Relaxed structures: Fm-3m Li2O(111) on Pnna BiNbO4(010)

6 cells of Li2O(111) on 2 of BiNbO4(010), with [1-21] along [100]; the film is strained by +2.9% and +1.6% in the plane and −0.9% along its normal. The learned potential PET-MAD placed the film on the substrate, for up to three pairs of terminations. DFT then relaxed up to 6 Å on each side of the interface, with the rest of the substrate held and the rest of the film rigid, and the same atoms of each slab alone.

The interface (16 Bi, 84 Li, 16 Nb and 106 O atoms), relaxed in r2SCAN+rVV10:
222
Lattice="0 5.6805 0 -9.9596 0 0 0 0 53.76" pbc="T T F"
Bi -6.38 4.158 6.64
Bi -1.4 4.158 6.64
O -5.592 2.336 7.216
O -0.612 2.336 7.216
O -9.667 5.044 7.36
O -4.688 5.044 7.36
O -7.495 0.698 8.418
O -2.515 0.698 8.418
O -7.373 3.715 8.436
O -2.394 3.715 8.436
Nb -6.252 1.892 8.985
Nb -1.273 1.892 8.985
Nb -8.845 4.854 9.099
Nb -3.865 4.854 9.099
O -9.892 3.488 9.739
O -4.912 3.488 9.739
O -4.995 0.695 9.768
O -0.015 0.695 9.768
O -7.07 2.359 10.755
O -2.091 2.359 10.755
O -7.924 5.189 10.855
O -2.944 5.189 10.855
Bi -8.591 1.42 11.949
Bi -3.611 1.42 11.949
Bi -6.349 4.26 11.949
Bi -1.369 4.26 11.949
O -7.052 0.469 13.103
O -2.073 0.469 13.103
O -7.887 3.31 13.103
O -2.907 3.31 13.103
O -9.935 2.041 14.197
O -4.955 2.041 14.197
O -5.005 4.881 14.197
O -0.025 4.881 14.197
Nb -6.225 0.859 14.867
Nb -1.245 0.859 14.867
Nb -8.715 3.699 14.867
Nb -3.735 3.699 14.867
O -7.495 2.041 15.537
O -2.515 2.041 15.537
O -7.445 4.881 15.537
O -2.465 4.881 15.537
O -5.397 0.469 16.631
O -0.417 0.469 16.631
O -9.542 3.31 16.631
O -4.563 3.31 16.631
Bi -8.839 1.42 17.785
Bi -3.859 1.42 17.785
Bi -6.101 4.26 17.785
Bi -1.121 4.26 17.785
O -5.397 2.371 18.939
O -0.417 2.371 18.939
O -9.542 5.211 18.939
O -4.563 5.211 18.939
O -7.495 0.799 20.033
O -2.515 0.799 20.033
O -7.445 3.639 20.033
O -2.465 3.639 20.033
Nb -6.225 1.981 20.703
Nb -1.245 1.981 20.703
Nb -8.715 4.821 20.703
Nb -3.735 4.821 20.703
O -9.935 0.799 21.373
O -4.955 0.799 21.373
O -5.005 3.639 21.373
O -0.025 3.639 21.373
O -7.052 2.371 22.467
O -2.073 2.371 22.467
O -7.887 5.211 22.467
O -2.907 5.211 22.467
Bi -8.591 1.42 23.621
Bi -3.611 1.42 23.621
Bi -6.349 4.26 23.621
Bi -1.369 4.26 23.621
O -6.947 0.547 24.71
O -2.901 3.333 24.738
O -8.044 3.41 24.709
O -2.124 0.47 24.883
O -4.697 1.918 25.879
O -5.075 4.755 25.872
O -9.814 1.837 25.984
O -0.336 4.658 25.984
Nb -6.049 0.825 26.524
Nb -8.828 3.661 26.515
Nb -3.619 3.662 26.555
Nb -1.255 0.803 26.665
O -7.231 2.268 27.031
O -7.698 5.043 27.026
O -2.361 2.169 27.265
Li -6.267 3.907 27.479
O -2.582 4.955 27.504
O -4.681 3.41 28.104
O -5.551 0.315 28.277
O -0.316 0.429 28.394
O -9.372 3.199 28.418
Li -1.106 4.427 28.886
Li -3.973 4.939 28.899
Bi -8.431 1.342 28.976
Bi -4.077 2.031 29.787
Li -9.004 4.374 29.933
Li -5.996 5.189 30.126
Li -0.831 2.269 30.343
O -4.194 4.01 30.828
O -0.722 4.063 30.892
O -9.183 1.398 31.002
O -7.452 4.301 30.986
O -5.623 1.247 31.073
O -2.405 1.423 31.103
Li -0.846 0.215 31.353
Li -6.002 3.175 31.519
Li -7.497 0.436 31.629
Li -2.38 3.393 31.585
Li -3.945 0.179 31.698
Li -8.966 3.203 31.668
Li -9.168 1.299 32.944
Li -7.408 4.235 32.944
Li -0.711 4.171 32.899
Li -5.699 1.301 32.965
Li -2.35 1.365 32.958
Li -4.162 4.029 32.955
O -4.075 0.314 33.592
O -7.417 0.393 33.587
O -0.767 0.357 33.586
O -9.065 3.215 33.594
O -5.768 3.196 33.573
O -2.436 3.229 33.58
Li -7.419 2.264 34.213
Li -9.073 5.107 34.249
Li -5.742 5.093 34.244
Li -2.423 5.088 34.217
Li -4.065 2.226 34.25
Li -0.76 2.29 34.251
Li -7.405 0.361 35.541
Li -4.086 0.361 35.541
Li -0.766 0.361 35.541
Li -9.065 3.201 35.541
Li -5.745 3.201 35.541
Li -2.426 3.201 35.541
O -7.405 2.254 36.194
O -4.086 2.254 36.194
O -0.766 2.254 36.194
O -9.065 5.094 36.194
O -5.745 5.094 36.194
O -2.426 5.094 36.194
Li -9.065 1.307 36.847
Li -5.745 1.307 36.847
Li -2.426 1.307 36.847
Li -7.405 4.148 36.847
Li -4.086 4.148 36.847
Li -0.766 4.148 36.847
Li -7.405 2.254 38.153
Li -4.086 2.254 38.153
Li -0.766 2.254 38.153
Li -9.065 5.094 38.153
Li -5.745 5.094 38.153
Li -2.426 5.094 38.153
O -9.065 1.307 38.806
O -5.745 1.307 38.806
O -2.426 1.307 38.806
O -7.405 4.148 38.806
O -4.086 4.148 38.806
O -0.766 4.148 38.806
Li -7.405 0.361 39.46
Li -4.086 0.361 39.46
Li -0.766 0.361 39.46
Li -9.065 3.201 39.46
Li -5.745 3.201 39.46
Li -2.426 3.201 39.46
Li -9.065 1.307 40.766
Li -5.745 1.307 40.766
Li -2.426 1.307 40.766
Li -7.405 4.148 40.766
Li -4.086 4.148 40.766
Li -0.766 4.148 40.766
O -7.405 0.361 41.419
O -4.086 0.361 41.419
O -0.766 0.361 41.419
O -9.065 3.201 41.419
O -5.745 3.201 41.419
O -2.426 3.201 41.419
Li -7.405 2.254 42.072
Li -4.086 2.254 42.072
Li -0.766 2.254 42.072
Li -9.065 5.094 42.072
Li -5.745 5.094 42.072
Li -2.426 5.094 42.072
Li -7.404 0.355 43.366
Li -4.084 0.355 43.366
Li -0.764 0.355 43.366
Li -9.064 3.196 43.366
Li -5.744 3.196 43.366
Li -2.424 3.196 43.366
O -7.401 2.249 44.008
O -4.081 2.249 44.008
O -0.761 2.249 44.008
O -9.061 5.09 44.008
O -5.741 5.09 44.008
O -2.421 5.09 44.008
Li -9.065 1.298 44.654
Li -5.745 1.298 44.654
Li -2.425 1.298 44.654
Li -7.405 4.138 44.654
Li -4.085 4.138 44.654
Li -0.766 4.138 44.654
Li -7.402 2.244 45.953
Li -4.082 2.244 45.953
Li -0.762 2.244 45.953
Li -9.062 5.085 45.953
Li -5.742 5.085 45.953
Li -2.422 5.085 45.953
O -9.064 1.294 46.604
O -5.744 1.294 46.604
O -2.425 1.294 46.604
O -7.404 4.134 46.604
O -4.084 4.134 46.604
O -0.765 4.134 46.604
Li -7.404 0.341 47.215
Li -4.085 0.341 47.215
Li -0.765 0.341 47.215
Li -9.064 3.181 47.215
Li -5.744 3.181 47.215
Li -2.425 3.181 47.215

The strained slab of Fm-3m Li2O(111) alone (84 Li and 42 O atoms), relaxed in r2SCAN+rVV10:
126
Lattice="0 5.6805 0 -9.9596 0 0 0 0 30.24" pbc="T T F"
Li -7.037 2.679 6.713
Li -3.717 2.679 6.713
Li -0.397 2.679 6.713
Li -8.697 5.519 6.713
Li -5.377 5.519 6.713
Li -2.057 5.519 6.713
O -8.693 1.728 7.323
O -5.373 1.728 7.323
O -2.054 1.728 7.323
O -7.033 4.568 7.323
O -3.713 4.568 7.323
O -0.394 4.568 7.323
Li -7.036 0.778 7.974
Li -3.716 0.778 7.974
Li -0.396 0.778 7.974
Li -8.696 3.619 7.974
Li -5.376 3.619 7.974
Li -2.056 3.619 7.974
Li -8.696 1.722 9.272
Li -5.376 1.722 9.272
Li -2.056 1.722 9.272
Li -7.036 4.562 9.272
Li -3.716 4.562 9.272
Li -0.396 4.562 9.272
O -7.033 0.774 9.918
O -3.713 0.774 9.918
O -0.394 0.774 9.918
O -8.693 3.614 9.918
O -5.373 3.614 9.918
O -2.054 3.614 9.918
Li -7.036 2.666 10.56
Li -3.716 2.666 10.56
Li -0.396 2.666 10.56
Li -8.696 5.506 10.56
Li -5.376 5.506 10.56
Li -2.056 5.506 10.56
Li -7.036 0.768 11.854
Li -3.716 0.768 11.854
Li -0.396 0.768 11.854
Li -8.696 3.609 11.854
Li -5.376 3.609 11.854
Li -2.056 3.609 11.854
O -7.036 2.662 12.507
O -3.716 2.662 12.507
O -0.396 2.662 12.507
O -8.696 5.502 12.507
O -5.376 5.502 12.507
O -2.056 5.502 12.507
Li -8.696 1.715 13.16
Li -5.376 1.715 13.16
Li -2.056 1.715 13.16
Li -7.036 4.556 13.16
Li -3.716 4.556 13.16
Li -0.396 4.556 13.16
Li -7.036 2.662 14.466
Li -3.716 2.662 14.466
Li -0.396 2.662 14.466
Li -8.696 5.502 14.466
Li -5.376 5.502 14.466
Li -2.056 5.502 14.466
O -8.696 1.715 15.119
O -5.376 1.715 15.119
O -2.056 1.715 15.119
O -7.036 4.556 15.119
O -3.716 4.556 15.119
O -0.396 4.556 15.119
Li -7.036 0.768 15.772
Li -3.716 0.768 15.772
Li -0.396 0.768 15.772
Li -8.696 3.609 15.772
Li -5.376 3.609 15.772
Li -2.056 3.609 15.772
Li -8.696 1.715 17.079
Li -5.376 1.715 17.079
Li -2.056 1.715 17.079
Li -7.036 4.556 17.079
Li -3.716 4.556 17.079
Li -0.396 4.556 17.079
O -7.036 0.768 17.732
O -3.716 0.768 17.732
O -0.396 0.768 17.732
O -8.696 3.609 17.732
O -5.376 3.609 17.732
O -2.056 3.609 17.732
Li -7.036 2.662 18.385
Li -3.716 2.662 18.385
Li -0.396 2.662 18.385
Li -8.696 5.502 18.385
Li -5.376 5.502 18.385
Li -2.056 5.502 18.385
Li -7.035 0.763 19.679
Li -3.715 0.763 19.679
Li -0.395 0.763 19.679
Li -8.694 3.603 19.679
Li -5.375 3.603 19.679
Li -2.055 3.603 19.679
O -7.031 2.657 20.321
O -3.711 2.657 20.321
O -0.392 2.657 20.321
O -8.691 5.497 20.321
O -5.371 5.497 20.321
O -2.051 5.497 20.321
Li -8.695 1.706 20.967
Li -5.376 1.706 20.967
Li -2.056 1.706 20.967
Li -7.036 4.546 20.967
Li -3.716 4.546 20.967
Li -0.396 4.546 20.967
Li -7.032 2.652 22.266
Li -3.712 2.652 22.266
Li -0.392 2.652 22.266
Li -8.692 5.492 22.266
Li -5.372 5.492 22.266
Li -2.052 5.492 22.266
O -8.694 1.701 22.916
O -5.375 1.701 22.916
O -2.055 1.701 22.916
O -7.035 4.542 22.916
O -3.715 4.542 22.916
O -0.395 4.542 22.916
Li -7.035 0.748 23.527
Li -3.715 0.748 23.527
Li -0.395 0.748 23.527
Li -8.695 3.589 23.527
Li -5.375 3.589 23.527
Li -2.055 3.589 23.527
